Relaxed structures from a DFT study of Si on Ga's site at the Ga core of the 90° Shockley partial in GaAs (F-43m)

They can include metastable forms and reference structures, such as a clean host or a free molecule. Learned potentials proposed many of the starting structures, and made any amorphous part.

The defect in the dipole's cell (As288Ga287Si, charge +2, net moment 1 μB), relaxed in r2SCAN:
576
Lattice="19.6274 -19.6999 0.0151 21.968 19.6999 -0.0305 0 0 16.0337" pbc="T T T"
As 20.431 -16.824 0.01
Ga 22.718 -15.992 0.01
As 15.681 -13.534 0.01
As 22.621 -13.537 0.007
Ga 18.001 -12.71 0.011
As 10.981 -10.258 0.02
As 17.969 -10.248 0.007
Ga 20.288 -9.434 0.004
As 20.324 -6.974 0.003
As 27.201 -6.989 -0.001
Ga 15.7 -6.153 0
Ga 22.642 -6.152 0
Ga 29.506 -6.202 0.018
Ga 8.593 -6.128 0.015
As 8.495 -3.669 0.016
As 15.833 -3.689 -0.001
As 22.763 -3.691 -0.003
As 29.563 -3.746 0.011
Ga 3.808 -2.869 0.014
Ga 18.197 -2.875 -0.002
As 18.553 -0.429 -0.003
Ga 1.106 0.418 0.021
As 35.448 2.824 0.003
As 21.151 2.875 -0.006
As 14.364 2.972 0.009
Ga 16.674 3.744 0.004
Ga 23.485 3.713 -0.008
Ga 37.76 3.708 -0.012
As 30.603 6.102 0.029
As 16.703 6.176 0.006
As 23.587 6.165 -0.004
Ga 19.006 6.986 -0.002
Ga 25.918 6.977 0.001
Ga 32.94 6.952 -0.001
As 12.135 9.411 -0.013
As 19.022 9.432 0.002
As 25.949 9.437 -0.003
Ga 14.431 10.207 0.026
Ga 21.321 10.262 -0.007
Ga 28.275 10.256 0.009
As 21.281 12.716 -0.01
As 28.246 12.722 -0.007
Ga 16.69 13.464 -0.01
Ga 23.584 13.541 -0.013
As 23.473 15.996 -0.022
Ga 18.852 16.798 -0.021
As 3.449 -0.418 0.079
Ga 7.927 0.412 0.064
Ga 30.59 3.617 0.084
As 14.406 12.644 0.068
Ga 31.874 -3.019 0.215
Si 13.954 0.653 0.273
As 32.432 -0.628 0.725
Ga 11.655 0.614 1.281
As 34.726 -0.619 1.741
As 12.225 -3.584 1.844
Ga 12.173 -6.073 1.94
As 28.788 -0.477 1.946
Ga 24.333 0.429 1.931
As 10.98 2.926 1.879
Ga 8.695 7.016 1.944
As 16.985 -16.817 2.012
Ga 19.288 -15.983 2.016
As 19.17 -13.531 2.013
As 26.042 -13.504 1.989
Ga 14.473 -12.75 2.015
Ga 21.474 -12.712 2.01
As 14.467 -10.266 2.008
As 21.438 -10.257 2.006
As 28.305 -10.257 1.988
Ga 30.614 -9.508 2
Ga 9.817 -9.399 2.028
Ga 16.8 -9.437 2.014
Ga 23.739 -9.431 2.006
As 30.606 -7.083 2.007
As 16.842 -6.965 2.017
As 23.768 -6.979 2.004
As 9.826 -6.905 2.014
Ga 19.18 -6.157 2.009
Ga 26.073 -6.174 2
As 5.024 -3.673 2.026
As 19.308 -3.694 2.014
As 26.165 -3.718 1.996
Ga 35.107 -3.038 2.008
Ga 21.648 -2.859 1.999
Ga 28.47 -2.935 2.011
Ga 14.65 -2.821 1.956
As 15.204 -0.365 2.014
As 21.976 -0.411 1.982
Ga 17.526 0.441 2.007
Ga 39.279 0.431 1.974
As 4.236 2.872 1.998
As 17.735 2.885 2.012
As 24.641 2.874 1.986
Ga 34.158 3.57 2.008
Ga 20.044 3.713 2.003
Ga 27.015 3.67 1.997
Ga 6.484 3.758 1.96
Ga 13.208 3.824 1.997
As 27.091 6.139 1.999
As 34.103 6.071 1.994
As 13.278 6.236 1.995
As 20.134 6.162 2.003
Ga 29.439 6.94 2.04
Ga 15.581 6.991 2.012
Ga 22.445 6.993 2.001
As 15.584 9.421 2.024
As 22.475 9.448 2
As 29.463 9.428 2.013
Ga 17.875 10.242 2.007
Ga 24.791 10.272 2
As 17.835 12.688 2.006
As 24.763 12.732 1.995
Ga 20.12 13.524 1.995
Ga 27.08 13.566 2
As 20.008 15.977 1.983
Ga 22.288 16.816 1.981
As 21.971 19.274 1.991
Ga 32.891 -6.304 2.115
Ga 7.34 -2.8 2.061
Ga 4.646 0.426 2.062
As 31.71 2.769 2.137
As 32.855 -3.874 2.24
As 7.034 -0.345 2.193
Ga 31.034 0.395 2.452
As 11.78 -0.372 3.6
Ga 11.18 -2.769 3.904
As 38.079 -0.431 3.914
Ga 27.646 0.405 3.902
Ga 35.695 0.413 3.879
Ga 9.85 3.8 3.921
As 9.848 6.228 3.933
As 20.442 -16.822 4.02
Ga 22.73 -15.991 4.02
As 15.678 -13.544 4.015
As 22.618 -13.542 4.015
Ga 17.999 -12.717 4.015
Ga 24.905 -12.717 4.007
As 10.983 -10.265 4.025
As 17.971 -10.257 4.013
As 24.864 -10.272 4.007
Ga 27.158 -9.477 3.997
Ga 13.305 -9.397 4.003
Ga 20.289 -9.44 4.011
As 20.327 -6.981 4.01
As 27.158 -7.045 4.004
As 13.324 -6.903 3.979
Ga 29.467 -6.336 4.011
Ga 22.64 -6.154 4.006
Ga 15.674 -6.103 4.007
Ga 8.673 -6.013 4.024
As 29.459 -3.922 4
As 36.239 -3.77 4.031
As 22.758 -3.698 4.003
As 15.77 -3.621 4.011
As 8.699 -3.5 4.025
Ga 3.789 -2.877 4.02
Ga 18.162 -2.852 4.01
Ga 25.075 -2.876 3.998
As 3.47 -0.419 4.031
As 25.345 -0.423 3.973
Ga 1.141 0.424 4.003
Ga 14.046 0.432 4.037
Ga 20.872 0.427 4.011
As 28.151 2.827 4.024
As 14.298 2.887 3.969
As 21.159 2.875 4.004
As 35.419 2.856 3.995
As 7.572 2.994 3.986
Ga 16.595 3.704 4.006
Ga 23.495 3.707 3.995
Ga 37.756 3.698 3.978
As 16.688 6.15 4.013
As 23.599 6.167 4
Ga 32.943 6.94 4.007
Ga 12.135 7.016 3.998
Ga 18.991 6.971 4.006
Ga 25.931 6.988 4.001
As 12.131 9.44 4.006
As 19.016 9.419 4.007
As 25.972 9.458 4
Ga 14.44 10.195 4.037
Ga 21.314 10.255 4.004
Ga 28.303 10.297 4.009
As 21.276 12.709 4
As 28.307 12.783 3.998
Ga 16.69 13.481 4.018
Ga 23.578 13.534 3.996
As 23.461 15.989 3.987
Ga 18.854 16.817 3.98
As 18.511 -0.407 4.056
Ga 30.574 3.609 4.132
As 30.598 6.096 4.072
As 14.424 12.621 4.078
Ga 31.668 -3.046 4.243
Ga 8.054 0.604 4.272
As 31.152 -0.641 4.771
Ga 10.31 0.624 5.267
As 28.848 -0.627 5.761
As 34.779 -0.483 5.926
Ga 39.253 0.42 5.928
As 10.942 2.927 5.898
As 16.963 -16.825 6.016
Ga 19.273 -15.993 6.021
As 19.16 -13.537 6.023
As 26.045 -13.499 6.023
Ga 14.51 -12.705 6.018
Ga 21.467 -12.72 6.02
As 21.43 -10.264 6.018
As 28.31 -10.262 5.998
As 14.485 -10.236 6.005
Ga 30.611 -9.486 6.028
Ga 9.818 -9.402 6.029
Ga 16.812 -9.418 6.011
Ga 23.731 -9.442 6.01
As 30.605 -7.058 6.037
As 16.847 -6.952 6.003
As 23.754 -6.993 6.013
As 9.828 -6.908 6.025
Ga 19.184 -6.151 6.01
Ga 26.059 -6.204 6.01
Ga 12.172 -6.069 6.002
As 26.125 -3.758 6.011
As 5.007 -3.698 6.014
As 19.309 -3.693 6.006
As 12.228 -3.575 5.995
Ga 28.426 -3.031 5.986
Ga 21.649 -2.863 6.007
Ga 35.08 -2.947 6.017
Ga 7.315 -2.823 6.013
As 21.973 -0.415 6.013
Ga 24.3 0.44 5.995
As 4.238 2.882 6.015
As 17.7 2.87 6.011
As 24.621 2.883 6.008
Ga 13.217 3.74 5.963
Ga 20.024 3.698 6.005
Ga 26.98 3.699 6.001
Ga 34.238 3.688 6.037
Ga 6.497 3.766 6.013
As 13.258 6.177 5.991
As 20.127 6.152 6.009
As 27.079 6.159 6.013
As 34.156 6.151 6.01
Ga 8.708 7.002 5.957
Ga 15.558 6.969 6.016
Ga 22.442 6.981 6.004
Ga 29.423 6.969 6.048
As 15.577 9.406 6.038
As 22.473 9.438 6.006
As 29.458 9.447 6.021
Ga 17.873 10.225 6.011
Ga 24.789 10.259 6.004
As 17.842 12.668 6.01
As 24.756 12.718 5.999
Ga 20.12 13.53 6.001
Ga 27.072 13.545 5.996
As 20.009 15.987 5.989
Ga 22.291 16.826 5.99
As 21.981 19.285 5.966
Ga 32.9 -6.293 6.092
Ga 14.633 -2.804 6.052
As 6.797 -0.405 6.115
Ga 4.495 0.427 6.071
Ga 17.346 0.431 6.06
As 32.868 -3.86 6.172
As 14.946 -0.349 6.163
As 31.911 2.822 6.151
Ga 32.553 0.44 6.459
As 10.294 -0.385 7.626
Ga 10.84 -2.799 7.917
As 25.498 -0.422 7.937
Ga 27.897 0.417 7.896
Ga 35.933 0.389 7.881
Ga 9.868 3.784 7.914
As 20.435 -16.823 8.027
Ga 22.723 -15.99 8.028
As 15.681 -13.532 8.026
As 22.623 -13.535 8.024
Ga 18 -12.704 8.028
Ga 24.903 -12.676 8.016
As 10.981 -10.257 8.037
As 17.965 -10.24 8.023
As 24.879 -10.234 8.015
Ga 13.313 -9.424 8.013
Ga 20.287 -9.431 8.022
Ga 27.183 -9.438 8.003
As 20.32 -6.971 8.021
As 27.202 -6.992 8.014
As 13.352 -6.948 7.988
Ga 22.639 -6.151 8.018
Ga 29.507 -6.207 8.035
Ga 8.604 -6.12 8.031
Ga 15.698 -6.144 8.017
As 36.23 -3.795 8.004
As 8.517 -3.653 8.031
As 15.823 -3.683 8.015
As 22.758 -3.69 8.016
As 29.564 -3.749 8.028
Ga 3.814 -2.867 8.031
Ga 18.185 -2.872 8.017
Ga 25.081 -2.864 8.009
As 18.52 -0.426 8.016
As 38.231 -0.438 7.965
Ga 1.11 0.42 8.036
Ga 20.85 0.428 8.001
As 35.449 2.824 8.019
As 7.628 2.897 8.002
As 21.143 2.873 8.012
As 28.186 2.855 7.981
As 14.326 3.014 8.009
Ga 16.638 3.749 8.012
Ga 23.479 3.712 8.009
Ga 37.76 3.71 8.004
As 30.603 6.102 8.046
As 9.843 6.211 7.96
As 16.703 6.183 8.02
As 23.586 6.166 8.013
Ga 12.137 6.989 7.994
Ga 19.004 6.991 8.013
Ga 25.918 6.978 8.018
Ga 32.94 6.953 8.015
As 12.135 9.414 8.005
As 19.023 9.436 8.018
As 25.952 9.44 8.014
Ga 14.432 10.209 8.043
Ga 21.323 10.265 8.01
Ga 28.278 10.261 8.026
As 21.283 12.719 8.006
As 28.253 12.729 8.01
Ga 16.69 13.464 8.007
Ga 23.587 13.543 8.004
As 23.478 15.999 7.994
Ga 18.852 16.798 7.996
As 3.458 -0.416 8.095
Ga 7.951 0.438 8.088
Ga 30.59 3.617 8.101
As 14.406 12.645 8.085
Ga 31.875 -3.02 8.232
Ga 13.937 0.627 8.227
As 32.432 -0.629 8.741
Ga 11.562 0.625 9.444
As 34.726 -0.619 9.757
As 12.23 -3.592 9.877
Ga 24.323 0.428 9.948
As 10.954 2.955 9.922
As 16.986 -16.817 10.027
Ga 19.288 -15.982 10.032
As 19.17 -13.529 10.027
As 26.044 -13.5 10.006
Ga 14.473 -12.748 10.032
Ga 21.474 -12.712 10.026
As 14.466 -10.264 10.024
As 21.438 -10.257 10.022
As 28.307 -10.257 10.004
Ga 30.617 -9.512 10.022
Ga 9.816 -9.401 10.045
Ga 16.798 -9.43 10.033
Ga 23.74 -9.432 10.022
As 30.608 -7.086 10.026
As 16.835 -6.955 10.039
As 23.768 -6.98 10.019
As 9.824 -6.907 10.033
Ga 19.174 -6.153 10.028
Ga 26.074 -6.176 10.015
Ga 12.172 -6.078 9.961
As 5.03 -3.669 10.042
As 19.298 -3.69 10.034
As 26.165 -3.72 10.012
Ga 35.107 -3.038 10.024
Ga 21.639 -2.859 10.018
Ga 28.47 -2.936 10.027
Ga 14.654 -2.838 9.997
As 28.79 -0.479 9.962
As 21.961 -0.41 10.001
Ga 17.465 0.434 10.024
Ga 39.278 0.431 9.988
As 4.239 2.874 10.017
As 17.71 2.878 10.018
As 24.637 2.873 10.002
Ga 34.159 3.57 10.024
Ga 20.025 3.707 10.015
Ga 27.013 3.67 10.013
Ga 6.485 3.764 9.985
Ga 13.203 3.832 10.003
As 27.089 6.138 10.016
As 34.103 6.071 10.011
As 13.268 6.242 10.022
As 20.128 6.158 10.017
Ga 8.699 7.016 9.96
Ga 15.576 6.989 10.026
Ga 22.441 6.991 10.017
As 15.582 9.42 10.042
As 22.474 9.447 10.016
As 29.462 9.427 10.03
Ga 17.873 10.242 10.024
Ga 24.791 10.272 10.017
As 17.834 12.687 10.023
As 24.765 12.733 10.011
Ga 20.119 13.524 10.012
Ga 27.082 13.568 10.017
As 20.008 15.977 9.999
Ga 22.288 16.816 9.996
As 21.968 19.273 10.002
Ga 32.892 -6.304 10.132
Ga 7.349 -2.796 10.074
As 15.146 -0.41 10.099
Ga 4.655 0.429 10.077
Ga 29.438 6.94 10.056
As 7.054 -0.339 10.211
As 31.711 2.769 10.153
As 32.856 -3.874 10.257
Ga 31.035 0.394 10.468
As 11.774 -0.395 11.712
Ga 11.164 -2.794 11.934
As 38.08 -0.431 11.93
Ga 27.647 0.404 11.916
Ga 35.695 0.413 11.895
As 20.441 -16.823 12.034
Ga 22.73 -15.992 12.039
As 15.678 -13.544 12.03
As 22.617 -13.542 12.031
Ga 17.999 -12.718 12.03
Ga 24.905 -12.717 12.026
As 10.982 -10.267 12.042
As 17.971 -10.257 12.028
As 24.864 -10.273 12.024
Ga 27.158 -9.477 12.013
Ga 13.305 -9.4 12.022
Ga 20.289 -9.441 12.027
As 20.327 -6.982 12.025
As 27.158 -7.045 12.02
As 13.322 -6.908 12.001
Ga 29.468 -6.336 12.027
Ga 22.641 -6.155 12.022
Ga 15.672 -6.106 12.043
Ga 8.668 -6.018 12.043
As 29.46 -3.922 12.016
As 36.239 -3.77 12.048
As 22.759 -3.699 12.017
As 8.688 -3.505 12.049
Ga 3.788 -2.877 12.034
Ga 18.151 -2.852 12.034
Ga 25.075 -2.878 12.012
As 3.461 -0.42 12.036
As 25.346 -0.424 11.985
Ga 1.136 0.424 12.012
Ga 20.852 0.428 12.029
As 28.151 2.826 12.039
As 14.292 2.886 11.984
As 21.152 2.874 12.015
As 35.419 2.855 12.012
As 7.566 2.997 12.011
Ga 16.591 3.702 12.019
Ga 23.491 3.706 12.009
Ga 37.757 3.698 11.994
Ga 9.837 3.821 11.961
As 16.684 6.148 12.028
As 9.843 6.242 11.96
As 23.596 6.166 12.015
Ga 32.942 6.938 12.024
Ga 12.137 7.011 12.03
Ga 18.988 6.969 12.021
Ga 25.929 6.987 12.017
As 12.133 9.436 12.032
As 19.014 9.417 12.023
As 25.97 9.456 12.017
Ga 21.313 10.253 12.02
Ga 28.301 10.295 12.026
As 21.275 12.707 12.016
As 28.304 12.78 12.015
Ga 16.69 13.48 12.035
Ga 23.576 13.533 12.012
As 23.46 15.987 12.002
Ga 18.854 16.816 11.996
As 15.76 -3.623 12.06
As 18.477 -0.404 12.078
Ga 14.035 0.437 12.105
Ga 30.574 3.609 12.148
As 30.598 6.095 12.089
Ga 14.44 10.193 12.055
As 14.424 12.62 12.096
Ga 31.669 -3.046 12.26
Ga 8.056 0.61 12.303
As 31.153 -0.641 12.787
Ga 10.291 0.605 13.344
As 28.849 -0.626 13.776
As 34.781 -0.483 13.943
Ga 39.254 0.419 13.943
As 10.928 2.92 13.926
As 16.962 -16.826 14.032
Ga 19.272 -15.995 14.037
As 19.16 -13.539 14.038
As 26.041 -13.501 14.043
Ga 14.51 -12.708 14.035
Ga 21.466 -12.722 14.036
As 21.43 -10.266 14.033
As 28.307 -10.256 14.019
As 14.486 -10.239 14.022
Ga 30.609 -9.484 14.047
Ga 9.816 -9.406 14.046
Ga 16.815 -9.426 14.03
Ga 23.731 -9.443 14.026
As 16.853 -6.962 14.025
As 23.755 -6.994 14.028
As 9.823 -6.913 14.044
Ga 19.188 -6.155 14.027
Ga 26.06 -6.204 14.026
Ga 12.169 -6.079 14.024
As 26.126 -3.758 14.026
As 4.998 -3.703 14.031
As 19.314 -3.696 14.02
As 12.21 -3.585 14.027
Ga 28.426 -3.03 14.002
Ga 21.653 -2.864 14.022
Ga 35.081 -2.947 14.034
Ga 7.299 -2.817 14.034
As 21.977 -0.416 14.02
Ga 24.303 0.44 14.005
As 4.232 2.877 14.033
As 17.708 2.878 14.024
As 24.621 2.883 14.021
Ga 13.209 3.707 13.984
Ga 20.034 3.7 14.02
Ga 26.98 3.698 14.015
Ga 6.49 3.762 14.04
As 34.156 6.149 14.027
As 13.263 6.151 14.024
As 20.127 6.153 14.024
As 27.078 6.158 14.029
Ga 8.7 7.009 13.982
Ga 15.558 6.962 14.035
Ga 22.442 6.981 14.02
As 22.471 9.436 14.022
As 29.456 9.445 14.038
Ga 17.871 10.221 14.028
Ga 24.787 10.257 14.021
As 17.841 12.665 14.027
As 24.752 12.715 14.015
Ga 20.119 13.528 14.018
Ga 27.067 13.542 14.014
As 20.008 15.986 14.005
Ga 22.29 16.825 14.005
As 21.982 19.285 13.98
As 30.605 -7.056 14.055
Ga 32.9 -6.292 14.109
Ga 14.605 -2.807 14.103
As 6.765 -0.402 14.123
Ga 4.478 0.417 14.079
Ga 17.355 0.445 14.105
Ga 34.238 3.687 14.054
Ga 29.423 6.968 14.064
As 15.576 9.399 14.056
As 32.868 -3.859 14.189
As 31.911 2.821 14.168
As 14.925 -0.319 14.272
Ga 32.553 0.44 14.475
As 10.226 -0.397 15.645
Ga 10.8 -2.796 15.93
As 25.501 -0.421 15.95
Ga 27.898 0.417 15.911
Ga 35.935 0.388 15.899
Ga 9.862 3.785 15.939
Ga 24.9 -12.676 16.034
As 24.877 -10.234 16.033
Ga 13.314 -9.429 16.031
Ga 27.179 -9.435 16.022
As 13.354 -6.953 16.006
As 36.23 -3.796 16.021
Ga 25.084 -2.863 16.024
As 38.233 -0.437 15.983
Ga 20.874 0.429 16.013
As 7.629 2.884 16.019
As 28.186 2.855 15.997
As 9.839 6.211 15.979
Ga 12.134 6.985 16.012
